Relaxed surfaces of NaAlSi6OC4N14 (P21)

Miller indices refer to the conventional cell with roughly a = 5.5 Å, b = 4.9 Å, c = 27.3 Å, beta = 95.7°. A slab's termination, or an adsorbate's site, needn't be the most stable one. Unless it was free, the lattice is the bulk crystal's, which may come from another functional.

A (001) slab (4 Al, 16 C, 56 N, 4 Na, 4 O and 24 Si atoms), relaxed in r2SCAN with the first 80 atoms held:
108
Lattice="7.3182 0 0 0.8685 7.2665 0 0 0 41.7861" pbc="T T F"
Si 3.445 1.487 12.381
Si 0.586 2.196 12.376
Si 7.538 5.12 12.381
Si 4.679 5.83 12.376
N 6.906 3.552 12.739
N 3.681 7.185 12.739
N 2.214 2.636 12.75
N 6.308 6.269 12.75
N 0.17 0.82 13.33
N 4.856 1.733 13.342
N 4.264 4.453 13.33
N 1.631 5.366 13.342
Si 5.858 0.38 13.699
Si 5.491 3.301 13.693
Si 2.633 4.013 13.699
Si 2.266 6.934 13.693
O 5.925 3.344 15.258
O 2.55 3.596 15.267
O 2.701 6.978 15.258
O 6.644 7.23 15.267
Si 5.87 0.39 16.832
Si 5.502 3.312 16.827
Si 2.645 4.023 16.832
Si 2.277 6.945 16.827
N 0.184 0.834 17.184
N 4.872 1.745 17.195
N 4.277 4.467 17.184
N 1.647 5.378 17.195
N 2.228 2.648 17.787
N 6.919 3.564 17.775
N 6.321 6.281 17.787
N 3.694 7.197 17.775
Si 3.455 1.495 18.15
Si 0.596 2.206 18.145
Si 7.549 5.129 18.15
Si 4.689 5.839 18.145
N 3.872 1.503 19.793
N 0.491 1.735 19.778
N 0.647 5.136 19.793
N 4.585 5.369 19.778
C 4.124 1.974 20.877
C 7.524 2.064 20.909
C 0.899 5.607 20.877
C 4.3 5.697 20.909
N 4.33 2.394 21.998
N 1.106 6.028 21.998
N 7.306 2.332 22.072
N 4.081 5.965 22.072
Al 5.797 2.413 23.116
Na 2.182 2.453 23.116
Al 2.572 6.046 23.116
Na 6.276 6.086 23.116
N 1.801 0.289 24.158
N 5.607 0.959 24.234
N 5.894 3.922 24.158
N 2.382 4.593 24.234
C 1.558 0.538 25.321
C 5.651 4.171 25.321
C 5.168 0.805 25.357
C 1.943 4.438 25.357
N 4.675 0.613 26.443
N 1.45 4.246 26.443
N 1.264 0.861 26.451
N 5.357 4.494 26.451
Si 4.608 0.192 28.083
Si 1.745 0.898 28.084
Si 1.383 3.825 28.083
Si 5.838 4.532 28.084
N 2.378 2.467 28.447
N 7.07 3.382 28.444
N 6.471 6.1 28.447
N 3.845 7.015 28.444
N 0.333 0.65 29.048
N 5.023 1.567 29.044
N 4.427 4.283 29.048
N 1.798 5.201 29.044
Si 6.656 2.01 29.408
Si 3.793 2.717 29.409
Si 3.431 5.643 29.408
Si 7.886 6.35 29.409
Na 2.037 6.467 8.522
N 6.815 5.019 8.64
N 3.475 0.316 8.706
N 3.221 4.49 9.084
Al 5.789 6.482 9.232
N 6.309 0.415 9.381
C 3.561 1.027 9.7
C 7.418 4.939 9.696
C 3.929 4.929 9.907
C 6.998 1.1 10.09
N 3.789 1.656 10.717
N 0.473 1.776 10.729
N 0.723 5.055 10.747
N 4.807 5.536 10.665
N 6.647 2.537 31.043
N 3.322 2.685 31.046
N 3.597 5.977 31.067
N 7.643 6.466 31.126
C 2.547 1.992 31.691
C 6.798 5.816 31.883
C 6.428 1.92 32.075
C 2.962 5.836 32.105
N 1.855 1.316 32.406
Al 0.461 0.122 32.557
N 6.099 5.37 32.711
N 6.334 1.229 33.081
Na 4.035 0.088 33.248
N 2.342 5.921 33.151

A (001) slab (2 Al, 8 C, 28 N, 2 Na, 2 O and 12 Si atoms), relaxed in r2SCAN with the first 38 atoms held:
54
Lattice="4.858 0 0 0 5.4732 0 0 0 40.7426" pbc="T T F"
Si 2.915 0.833 12.377
Si 0.486 4.634 12.378
N 4.591 0.676 12.742
N 2.164 4.793 12.738
N 2.162 2.057 13.339
N 4.593 3.414 13.342
Si 0.486 1.9 13.703
Si 2.915 3.572 13.702
N 0.216 1.57 15.343
N 2.624 3.956 15.335
C 0.399 1.074 16.429
C 3.061 3.951 16.465
N 0.575 0.643 17.552
N 3.409 3.935 17.628
Na 2.043 2.213 18.67
Al 4.472 5.009 18.67
N 0.677 3.934 19.714
N 3.513 0.645 19.788
C 3.69 1.079 20.909
C 1.022 3.949 20.877
N 3.875 1.58 21.993
N 1.457 3.954 22.008
Si 3.604 1.896 23.636
Si 1.174 3.563 23.641
N 1.928 2.049 23.999
N 4.357 3.406 24.011
N 4.358 0.671 24.591
N 1.928 4.782 24.602
Si 1.176 0.824 24.954
Si 3.604 4.633 24.959
O 1.432 1.178 26.519
O 3.861 4.295 26.528
Si 1.175 0.84 28.087
Si 3.605 4.649 28.093
N 4.357 0.691 28.444
N 1.929 4.802 28.456
N 1.928 2.068 29.036
N 4.357 3.424 29.047
Na 0.226 0.384 7.519
Al 3.005 3.5 7.66
N 3.359 1.804 8.498
N 1.509 4.049 8.681
C 3.023 1.501 9.634
C 0.927 4.133 9.737
N 2.635 1.187 10.736
N 0.233 4.248 10.735
Si 3.605 1.916 29.405
Si 1.175 3.574 29.41
N 1.5 3.896 31.048
N 3.916 1.529 31.055
C 3.123 1.289 31.946
C 1.561 4.661 31.977
N 2.354 1.117 32.888
N 1.62 5.368 32.983
